Relaxed crystal structures

IrBi2 (Pbcn), relaxed in r2SCAN:
{"group": "Pbcn", "cell": {"a": 5.631, "b": 7.77, "c": 7.087}, "sites": [["Ir", "4c", 0, 0.1313, 0.25], ["Bi", "8d", 0.225, 0.3954, 0.4323]]}

IrBi2 (P21/c), relaxed in r2SCAN:
{"group": "P2_1/c", "cell": {"a": 6.727, "b": 5.939, "c": 7.727, "beta": 96.64}, "sites": [["Ir", "4e", 0.7296, -0.0046, 0.1151], ["Bi", "4e", 0.566, 0.3079, 0.8856], ["Bi", "4e", 0.9354, 0.7314, 0.8989]]}

IrBi2 (Pnnm), relaxed in r2SCAN:
{"group": "Pnnm", "cell": {"a": 5.766, "b": 6.836, "c": 3.865}, "sites": [["Ir", "2a", 0, 0, 0], ["Bi", "4g", 0.2067, 0.3596, 0]]}

IrBi2 (Pnnm), relaxed in PBEsol:
{"group": "Pnnm", "cell": {"a": 5.745, "b": 6.806, "c": 3.824}, "sites": [["Ir", "2a", 0, 0, 0], ["Bi", "4g", 0.206, 0.3587, 0]]}

IrBi2 (P21/c), relaxed in r2SCAN:
{"group": "P2_1/c", "cell": {"a": 10.611, "b": 5.676, "c": 7.806, "beta": 100.05}, "sites": [["Ir", "2a", 0, 0, 0], ["Ir", "4e", 0.33, 0.003, 0.8289], ["Bi", "4e", 0.1204, 0.2928, 0.8002], ["Bi", "4e", 0.2125, 0.7234, 0.0348], ["Bi", "4e", 0.4553, 0.2757, 0.0935]]}

IrBi2 (Pnma), relaxed in r2SCAN:
{"group": "Pnma", "cell": {"a": 13.599, "b": 3.92, "c": 5.979}, "sites": [["Ir", "4c", 0.8668, 0.25, 0.0625], ["Bi", "4c", 0.1919, 0.25, 0.6513], ["Bi", "4c", 0.0585, 0.25, 0.2126]]}

IrBi2 (C2/m), relaxed in r2SCAN:
{"group": "C2/m", "cell": {"a": 34.224, "b": 3.924, "c": 5.785, "beta": 92.66}, "sites": [["Ir", "2a", 0, 0, 0], ["Ir", "4i", 0.4002, 0, 0.4694], ["Ir", "4i", 0.8026, 0, 0.9432], ["Bi", "4i", 0.4724, 0, 0.2825], ["Bi", "4i", 0.9288, 0, 0.7656], ["Bi", "4i", 0.8739, 0, 0.173], ["Bi", "4i", 0.3296, 0, 0.6644], ["Bi", "4i", 0.274, 0, 0.2194]]}

RhBi2 (P21/c), relaxed in r2SCAN:
{"group": "P2_1/c", "cell": {"a": 6.95, "b": 6.86, "c": 7.005, "beta": 117.02}, "sites": [["Rh", "4e", 0.2709, -0.0008, 0.2853], ["Bi", "4e", 0.347, 0.358, 0.1709], ["Bi", "4e", 0.1468, 0.6407, 0.3717]]}

IrBi2 (P-31m), relaxed in r2SCAN:
{"group": "P-31m", "cell": {"a": 6.902, "c": 5.681}, "sites": [["Ir", "1a", 0, 0, 0], ["Ir", "2d", "1/3", "2/3", 0.5], ["Bi", "6k", 0.3496, 0, 0.2305]]}
